Relaxed surfaces of BeTe5Cd4 (R3m)

Miller indices refer to the conventional cell with roughly a = 4.5 Å, c = 56.0 Å. A slab's termination, or an adsorbate's site, needn't be the most stable one. Unless it was free, the lattice is the bulk crystal's, which may come from another functional.

A (11-20) slab (5 Be, 20 Cd and 25 Te atoms), relaxed in r2SCAN+rVV10:
50
Lattice="7.7581 0 0 2.586 18.5303 0 0 0 23.3383" pbc="T T F"
Te 5.248 6.402 6.801
Te 2.635 10.274 6.806
Te 7.792 2.361 6.946
Te 7.821 14.211 6.867
Cd 5.511 3.77 7.62
Cd 2.886 7.632 7.586
Cd 8.064 11.556 7.612
Te 5.057 17.985 7.617
Cd 5.472 15.258 7.836
Be 0.239 0.293 8.105
Cd 6.345 7.338 9.207
Cd 1.185 3.464 9.256
Te 1.211 6.299 9.348
Te 6.383 10.179 9.343
Cd 3.705 11.07 9.276
Cd 8.902 15.073 9.328
Te 3.833 2.561 9.463
Te 3.71 13.906 9.456
Be 3.748 0.122 9.604
Te 8.935 17.91 9.639
Be 7.653 0.104 11.669
Te 7.736 2.556 11.669
Cd 5.143 3.677 11.669
Te 5.168 6.483 11.669
Cd 2.46 7.293 11.669
Te 2.485 10.13 11.669
Cd 7.615 11.186 11.669
Te 7.648 14.025 11.669
Cd 5.021 15.077 11.669
Te 5.093 17.934 11.669
Be 3.748 0.122 13.735
Te 8.935 17.91 13.699
Te 3.833 2.561 13.875
Te 3.71 13.906 13.882
Te 1.211 6.299 13.99
Te 6.383 10.179 13.995
Cd 8.902 15.073 14.011
Cd 1.185 3.464 14.082
Cd 6.345 7.338 14.131
Cd 3.705 11.07 14.062
Be 0.239 0.293 15.234
Cd 5.472 15.258 15.502
Cd 5.511 3.77 15.718
Cd 8.064 11.556 15.726
Te 5.057 17.985 15.721
Cd 2.886 7.632 15.753
Te 7.792 2.361 16.392
Te 5.248 6.402 16.537
Te 2.635 10.274 16.532
Te 7.821 14.211 16.471

A (11-20) slab (8 Be, 32 Cd and 40 Te atoms), relaxed in r2SCAN+rVV10 with the first 20 atoms held:
80
Lattice="7.7581 0 0 2.586 18.5303 0 0 0 30.057" pbc="T T F"
Be 3.879 0.104 13.909
Te 3.879 2.526 13.909
Cd 1.293 3.575 13.909
Te 1.293 6.373 13.909
Cd 6.465 7.433 13.909
Te 6.465 10.232 13.909
Cd 3.879 11.292 13.909
Te 3.879 14.091 13.909
Cd 9.051 15.158 13.909
Te 9.051 17.972 13.909
Be 7.758 0.104 16.148
Te 7.758 2.526 16.148
Cd 5.172 3.575 16.148
Te 5.172 6.373 16.148
Cd 2.586 7.433 16.148
Te 2.586 10.232 16.148
Cd 7.758 11.292 16.148
Te 7.758 14.091 16.148
Cd 5.172 15.158 16.148
Te 5.172 17.972 16.148
Te 5.326 6.333 6.741
Te 2.758 10.262 6.736
Te 7.961 14.233 6.84
Te 7.847 2.284 6.977
Cd 2.996 7.62 7.542
Cd 8.206 11.567 7.572
Cd 5.581 3.724 7.655
Te 5.151 17.98 7.807
Cd 5.631 15.252 7.881
Be 0.312 0.281 8.247
Cd 6.46 7.334 9.097
Cd 1.28 3.469 9.221
Cd 3.849 11.082 9.183
Te 1.318 6.306 9.324
Te 6.52 10.177 9.291
Cd 9.058 15.09 9.292
Te 3.912 2.562 9.541
Te 3.852 13.908 9.483
Be 3.849 0.133 9.779
Te 9.026 17.899 9.807
Te 5.248 6.474 11.549
Te 7.802 2.558 11.63
Cd 2.58 7.376 11.627
Te 2.628 10.199 11.591
Cd 7.758 11.214 11.619
Te 7.796 14.041 11.614
Cd 5.227 3.68 11.746
Cd 5.203 15.111 11.67
Be 7.742 0.122 11.851
Te 5.173 17.94 11.875
Be 3.863 0.122 18.206
Te 9.052 17.94 18.182
Cd 1.348 3.68 18.311
Te 3.922 2.558 18.427
Cd 6.459 7.376 18.43
Cd 3.879 11.214 18.438
Te 3.917 14.041 18.443
Cd 9.082 15.111 18.387
Te 1.369 6.474 18.508
Te 6.507 10.199 18.466
Te 5.147 17.899 20.25
Be 7.728 0.133 20.278
Te 7.791 2.562 20.516
Te 7.731 13.908 20.574
Te 5.197 6.306 20.733
Cd 5.159 3.469 20.836
Te 2.641 10.177 20.766
Cd 5.179 15.09 20.765
Cd 7.728 11.082 20.874
Cd 2.581 7.334 20.96
Be 4.191 0.281 21.81
Cd 9.51 15.252 22.176
Te 9.03 17.98 22.25
Cd 1.702 3.724 22.402
Cd 6.875 7.62 22.515
Cd 4.327 11.567 22.485
Te 3.968 2.284 23.08
Te 4.082 14.233 23.217
Te 1.447 6.333 23.316
Te 6.637 10.262 23.321
